Relaxed structures: Fm-3m Pt(100) on Pm-3m NbIr3(100)

2 cells of Pt(100) on 1 of NbIr3(100), with [010] along [010]; the film is strained by −1.2% and −1.2% in the plane and +2.0% along its normal. The learned potential PET-MAD placed the film on the substrate, for up to three pairs of terminations. DFT then relaxed up to 6 Å on each side of the interface, with the rest of the substrate held and the rest of the film rigid, and the same atoms of each slab alone.

The interface (Ir9Nb3Pt12), relaxed in r2SCAN+rVV10:
24
Lattice="3.8878 0 0 0 3.8878 0 0 0 34.56" pbc="T T F"
Ir 0.003 1.945 6.517
Ir 1.948 3.885 6.517
Nb 0.002 0.001 8.281
Ir 1.943 1.942 8.341
Ir 3.887 1.942 10.319
Ir 1.943 3.887 10.319
Ir 1.944 1.943 12.25
Nb 0 3.887 12.202
Ir 3.887 1.943 14.197
Ir 1.943 3.887 14.197
Ir 1.943 1.943 16.126
Nb 0 3.887 16.106
Pt 0 1.943 18.057
Pt 1.944 3.887 18.057
Pt 1.944 1.944 20.074
Pt 0 0 20.167
Pt 1.944 0 22.121
Pt 0 1.944 22.121
Pt 1.943 1.943 24.093
Pt 3.887 3.887 24.093
Pt 3.887 1.942 26.09
Pt 1.943 3.886 26.09
Pt 1.942 1.942 28.038
Pt 3.886 3.886 28.038

The strained slab of Fm-3m Pt(100) alone (Pt12), relaxed in r2SCAN+rVV10:
12
Lattice="3.8878 0 0 0 3.8878 0 0 0 23.04" pbc="T T F"
Pt 1.947 0.004 6.619
Pt 0.003 1.948 6.619
Pt 0.004 0.004 8.555
Pt 1.948 1.948 8.555
Pt 1.948 0.003 10.533
Pt 0.004 1.947 10.533
Pt 0.005 0.003 12.515
Pt 1.949 1.947 12.515
Pt 1.948 0.002 14.513
Pt 0.004 1.946 14.513
Pt 0.004 0.002 16.46
Pt 1.947 1.946 16.46

The interface (Ir9Nb3Pt12), relaxed in r2SCAN+rVV10:
24
Lattice="3.8878 0 0 0 3.8878 0 0 0 35.84" pbc="T T F"
Nb 0.006 3.886 7.136
Ir 1.947 1.939 7.154
Ir 0.002 1.939 9.022
Ir 1.946 3.886 9.022
Nb 0.002 0 11.033
Ir 1.944 1.942 10.985
Ir 0.001 1.942 12.922
Ir 1.945 3.886 12.922
Ir 1.945 1.943 14.88
Nb 0.002 3.887 14.929
Ir 0.001 1.943 16.786
Ir 1.945 3.887 16.786
Pt 1.946 1.943 18.723
Pt 0.002 3.887 18.807
Pt 0.002 1.943 20.771
Pt 1.946 3.886 20.771
Pt 1.946 1.942 22.773
Pt 0.002 3.886 22.753
Pt 0.002 1.942 24.74
Pt 1.946 3.886 24.74
Pt 1.945 1.941 26.737
Pt 0.002 3.885 26.737
Pt 0.001 1.941 28.685
Pt 1.944 3.885 28.685
